Relaxed crystal structures

CoGaTaS5 (P63mc), relaxed in r2SCAN+rVV10:
{"group": "P6_3mc", "cell": {"a": 3.418, "c": 28.435}, "sites": [["Co", "2a", 0, 0, 0], ["Ga", "2a", 0, 0, 0.1008], ["Ta", "2b", "1/3", "2/3", 0.3027], ["S", "2a", 0, 0, 0.2499], ["S", "2b", "1/3", "2/3", 0.0407], ["S", "2b", "1/3", "2/3", 0.4596], ["S", "2b", "1/3", "2/3", 0.6418], ["S", "2b", "1/3", "2/3", 0.8553]]}

CoGaTaS5 (P3m1), relaxed in r2SCAN+rVV10:
{"group": "P3m1", "cell": {"a": 3.404, "c": 14.659}, "sites": [["S", "1a", 0, 0, 0], ["Co", "1b", "1/3", "2/3", 0.08], ["S", "1c", "2/3", "1/3", 0.1536], ["Ga", "1c", "2/3", "1/3", 0.3055], ["S", "1a", 0, 0, 0.3816], ["S", "1b", "1/3", "2/3", 0.5905], ["Ta", "1c", "2/3", "1/3", 0.696], ["S", "1b", "1/3", "2/3", 0.7997]]}

CoGaTaS5 (P-1), relaxed in r2SCAN+rVV10:
{"group": "P-1", "cell": {"a": 9.198, "b": 9.869, "c": 7.158, "alpha": 88.07, "beta": 101.36, "gamma": 105.42}, "sites": [["Co", "2i", 0.3081, 0.7031, 0.454], ["Co", "2i", 0.3598, 0.7174, 0.9695], ["Ta", "2i", 0.0964, 0.3936, 0.6609], ["Ta", "2i", 0.094, 0.9156, 0.1273], ["Ga", "2i", 0.3192, 0.0611, 0.6835], ["Ga", "2i", 0.3218, 0.3493, 0.2233], ["S", "2i", 0.1059, 0.1556, 0.1512], ["S", "2i", 0.1202, 0.6642, 0.1846], ["S", "2i", 0.2845, 0.4709, 0.9494], ["S", "2i", 0.2972, 0.9325, 0.9522], ["S", "2i", 0.1017, 0.1529, 0.6534], ["S", "2i", 0.1118, 0.6474, 0.6277], ["S", "2i", 0.3005, 0.4704, 0.475], ["S", "2i", 0.2976, 0.9301, 0.4209], ["S", "2i", 0.5094, 0.2394, 0.2736], ["S", "2i", 0.5069, 0.2642, 0.7258]]}

CoGaHfS5 (P-1), relaxed in r2SCAN+rVV10:
{"group": "P-1", "cell": {"a": 9.113, "b": 10.022, "c": 7.045, "alpha": 91.11, "beta": 100.55, "gamma": 105.88}, "sites": [["Co", "2i", 0.309, 0.7011, 0.4528], ["Co", "2i", 0.3077, 0.7013, 0.9526], ["Hf", "2i", 0.0956, 0.3901, 0.6428], ["Hf", "2i", 0.1073, 0.9135, 0.164], ["Ga", "2i", 0.3305, 0.063, 0.7208], ["Ga", "2i", 0.3254, 0.3513, 0.1954], ["S", "2i", 0.1032, 0.1572, 0.1456], ["S", "2i", 0.1238, 0.6585, 0.1656], ["S", "2i", 0.306, 0.4744, 0.9324], ["S", "2i", 0.3134, 0.9295, 0.9732], ["S", "2i", 0.1126, 0.1497, 0.6466], ["S", "2i", 0.1265, 0.6537, 0.6527], ["S", "2i", 0.3076, 0.4731, 0.4586], ["S", "2i", 0.314, 0.9314, 0.4512], ["S", "2i", 0.5193, 0.2436, 0.2512], ["S", "2i", 0.5213, 0.2703, 0.7597]]}

CoGaTaS5 (P1), relaxed in r2SCAN+rVV10:
{"group": "P1", "cell": {"a": 6.63, "b": 6.488, "c": 25.654, "alpha": 96.03, "beta": 86.39, "gamma": 120.71}, "sites": [["Ta", "1a", 0.015, 0.03, 0.07], ["Ta", "1a", 0.515, 0.03, 0.0699], ["Co", "1a", 0.4786, 0.4573, 0.0674], ["Co", "1a", 0.9793, 0.4587, 0.0675], ["S", "1a", 0.3281, 0.187, 0.131], ["S", "1a", 0.8286, 0.1883, 0.131], ["S", "1a", 0.3112, 0.6449, 0.1154], ["S", "1a", 0.8102, 0.6449, 0.1154], ["S", "1a", 0.1687, 0.3116, 0.0091], ["S", "1a", 0.6718, 0.3117, 0.009], ["S", "1a", 0.1522, 0.7812, 0.0186], ["S", "1a", 0.6509, 0.7785, 0.0189], ["Ta", "1a", -0.0335, 0.5454, 0.2995], ["Ta", "1a", 0.4665, 0.5454, 0.2995], ["Co", "1a", 0.4303, 0.9725, 0.2967], ["Co", "1a", 0.9304, 0.9725, 0.2967], ["S", "1a", 0.2801, 0.7031, 0.3605], ["S", "1a", 0.7801, 0.7032, 0.3605], ["S", "1a", 0.2621, 0.1594, 0.3446], ["S", "1a", 0.7621, 0.1594, 0.3446], ["S", "1a", 0.1209, 0.8249, 0.2382], ["S", "1a", 0.621, 0.825, 0.2382], ["S", "1a", 0.1036, 0.2955, 0.2484], ["S", "1a", 0.6035, 0.2955, 0.2484], ["Ta", "1a", -0.0818, 0.0611, 0.529], ["Ta", "1a", 0.4183, 0.0611, 0.5289], ["Co", "1a", 0.3817, 0.4874, 0.5258], ["Co", "1a", 0.8821, 0.4874, 0.5258], ["S", "1a", 0.2318, 0.2183, 0.5903], ["S", "1a", 0.7313, 0.2181, 0.5903], ["S", "1a", 0.2143, 0.6756, 0.5736], ["S", "1a", 0.7136, 0.674, 0.5733], ["S", "1a", 0.0721, 0.3392, 0.4674], ["S", "1a", 0.5724, 0.3397, 0.4674], ["S", "1a", 0.0552, 0.8109, 0.4779], ["S", "1a", 0.5553, 0.811, 0.4779], ["Ga", "1a", 0.0751, 0.1552, 0.7516], ["Ga", "1a", 0.409, 0.8212, 0.7516], ["Ga", "1a", 0.7423, 0.489, 0.7515], ["Ga", "1a", 0.0708, 0.1925, 0.8472], ["Ga", "1a", 0.4042, 0.8586, 0.8473], ["Ga", "1a", 0.7377, 0.5263, 0.8474], ["S", "1a", 0.4086, 0.1394, 0.7134], ["S", "1a", 0.0755, 0.4735, 0.7132], ["S", "1a", 0.7428, 0.8078, 0.713], ["S", "1a", 0.4, 0.2066, 0.8854], ["S", "1a", 0.0669, 0.5401, 0.8855], ["S", "1a", 0.7347, 0.8754, 0.8857]]}

CoTaS4 (Cm), relaxed in r2SCAN+rVV10:
{"group": "Cm", "cell": {"a": 13.26, "b": 3.366, "c": 5.641, "beta": 119.01}, "sites": [["Ta", "2a", 0, 0, 0], ["Co", "2a", 0.4936, 0, 0.4225], ["S", "2a", 0.6325, 0, 0.2852], ["S", "2a", 0.0978, 0, 0.7082], ["S", "2a", 0.8664, 0, 0.1509], ["S", "2a", 0.3893, 0, 0.6451]]}

CoGaTaS5 (Pnma), relaxed in r2SCAN+rVV10:
{"group": "Pnma", "cell": {"a": 5.939, "b": 3.418, "c": 32.422}, "sites": [["Ta", "4c", 0.9907, 0.25, 0.0519], ["Co", "4c", 1.0079, 0.75, 0.1206], ["S", "4c", 0.7236, 0.75, 0.0732], ["S", "4c", 0.799, 0.75, 0.1783], ["S", "4c", 0.7728, 0.25, 0.9831], ["S", "4c", 0.2387, 0.25, 0.1102], ["Ga", "4c", -0.0602, 0.25, 0.218], ["S", "4c", 0.3181, 0.25, 0.2168]]}

CoGaTaS5 (C2/m), relaxed in r2SCAN+rVV10:
{"group": "C2/m", "cell": {"a": 29.912, "b": 3.436, "c": 6.751, "beta": 123.48}, "sites": [["Ta", "4i", 0.2946, 0, 0.0109], ["Co", "4i", 0.9018, 0, 0.013], ["S", "4i", 0.6063, 0, 0.2265], ["S", "4i", 0.1904, 0, 0.2074], ["S", "4i", 0.8017, 0, 0.2862], ["S", "4i", 0.397, 0, 0.2326], ["S", "4i", 0.9932, 0, 0.2388], ["Ga", "4i", 0.5482, 0, 0.3426]]}

CoGaTaS5 (P-3m1), relaxed in r2SCAN+rVV10:
{"group": "P-3m1", "cell": {"a": 3.421, "c": 28.983}, "sites": [["Co", "1a", 0, 0, 0], ["S", "2d", "1/3", "2/3", 0.04], ["Ga", "2d", "1/3", "2/3", 0.1173], ["S", "2d", "2/3", "1/3", 0.1556], ["S", "2c", 0, 0, 0.2593], ["Ta", "2d", "1/3", "2/3", 0.3121], ["S", "2c", 0, 0, 0.3646], ["S", "2d", "2/3", "1/3", 0.4631], ["Co", "1b", 0, 0, 0.5]]}

CoGaTaS5 (R3m), relaxed in r2SCAN+rVV10:
{"group": "R3m", "cell": {"a": 3.401, "c": 43.786}, "sites": [["S", "3a", 0, 0, 0], ["Co", "3a", 0, 0, 0.6932], ["S", "3a", 0, 0, 0.3849], ["Ga", "3a", 0, 0, 0.4359], ["S", "3a", 0, 0, 0.7948], ["S", "3a", 0, 0, 0.1978], ["Ta", "3a", 0, 0, 0.5665], ["S", "3a", 0, 0, 0.2679]]}

CoGaTaS5 (P3m1), relaxed in HSE06+D3:
{"group": "P3m1", "cell": {"a": 3.365, "c": 14.208}, "sites": [["S", "1a", 0, 0, 0], ["Co", "1b", "1/3", "2/3", 0.0818], ["S", "1c", "2/3", "1/3", 0.1589], ["Ga", "1c", "2/3", "1/3", 0.3147], ["S", "1b", "1/3", "2/3", 0.3939], ["S", "1c", "2/3", "1/3", 0.5968], ["Ta", "1b", "1/3", "2/3", 0.7058], ["S", "1c", "2/3", "1/3", 0.8123]]}

CoGaTaS5 (P3m1), relaxed in r2SCAN+rVV10:
{"group": "P3m1", "cell": {"a": 3.401, "c": 14.13}, "sites": [["S", "1a", 0, 0, 0], ["Ta", "1b", "1/3", "2/3", 0.1059], ["S", "1a", 0, 0, 0.2142], ["Ga", "1a", 0, 0, 0.3736], ["S", "1b", "1/3", "2/3", 0.4518], ["S", "1a", 0, 0, 0.6525], ["Co", "1b", "1/3", "2/3", 0.7311], ["S", "1c", "2/3", "1/3", 0.8084]]}

CoGaTaS5 (P-3m1), relaxed in r2SCAN+rVV10:
{"group": "P-3m1", "cell": {"a": 3.403, "c": 28.841}, "sites": [["S", "2d", "1/3", "2/3", 0.0432], ["Co", "2c", 0, 0, 0.083], ["S", "2d", "2/3", "1/3", 0.1212], ["Ga", "2d", "2/3", "1/3", 0.1988], ["S", "2c", 0, 0, 0.2375], ["S", "2d", "2/3", "1/3", 0.3424], ["Ta", "2c", 0, 0, 0.3958], ["S", "2d", "2/3", "1/3", 0.4485]]}

CoGaTaS5 (P21/m), relaxed in r2SCAN+rVV10:
{"group": "P2_1/m", "cell": {"a": 6.16, "b": 3.444, "c": 28.779, "beta": 95.14}, "sites": [["Co", "2e", 0.0523, 0.25, 0.452], ["Co", "2e", 0.7241, 0.25, 0.1557], ["Ga", "2e", 0.2926, 0.25, 0.2781], ["Ga", "2e", 0.5716, 0.25, 0.9594], ["Ta", "2e", 0.8551, 0.25, 0.6278], ["Ta", "2e", 0.9175, 0.25, 0.8451], ["S", "2e", 0.1543, 0.25, 0.5861], ["S", "2e", 0.1757, 0.25, 0.7925], ["S", "2e", 0.2543, 0.25, 0.0003], ["S", "2e", 0.3184, 0.25, 0.2006], ["S", "2e", 0.3598, 0.25, 0.4134], ["S", "2e", 0.5318, 0.25, 0.6851], ["S", "2e", 0.5257, 0.25, 0.8824], ["S", "2e", 0.8045, 0.25, 0.5035], ["S", "2e", 0.9702, 0.25, 0.0994], ["S", "2e", 0.9785, 0.25, 0.3155]]}

CoGaNbS5 (P21/m), relaxed in r2SCAN+rVV10:
{"group": "P2_1/m", "cell": {"a": 6.178, "b": 3.442, "c": 28.746, "beta": 95.25}, "sites": [["Co", "2e", 0.0522, 0.25, 0.4518], ["Co", "2e", 0.7202, 0.25, 0.1557], ["Ga", "2e", 0.2972, 0.25, 0.2793], ["Ga", "2e", 0.5699, 0.25, 0.9593], ["Nb", "2e", 0.8564, 0.25, 0.6272], ["Nb", "2e", 0.922, 0.25, 0.8442], ["S", "2e", 0.1558, 0.25, 0.5857], ["S", "2e", 0.1824, 0.25, 0.7923], ["S", "2e", 0.2548, 0.25, 0.0006], ["S", "2e", 0.3165, 0.25, 0.2015], ["S", "2e", 0.3601, 0.25, 0.4143], ["S", "2e", 0.5266, 0.25, 0.6843], ["S", "2e", 0.5255, 0.25, 0.8822], ["S", "2e", 0.8051, 0.25, 0.5035], ["S", "2e", 0.9656, 0.25, 0.0998], ["S", "2e", 0.9799, 0.25, 0.315]]}

CoGaNbS5 (P-3m1), relaxed in r2SCAN+rVV10:
{"group": "P-3m1", "cell": {"a": 3.413, "c": 28.723}, "sites": [["S", "2d", "1/3", "2/3", 0.0433], ["Co", "2c", 0, 0, 0.0831], ["S", "2d", "2/3", "1/3", 0.1213], ["Ga", "2d", "2/3", "1/3", 0.1993], ["S", "2c", 0, 0, 0.2378], ["S", "2d", "2/3", "1/3", 0.3426], ["Nb", "2c", 0, 0, 0.3965], ["S", "2d", "2/3", "1/3", 0.4494]]}
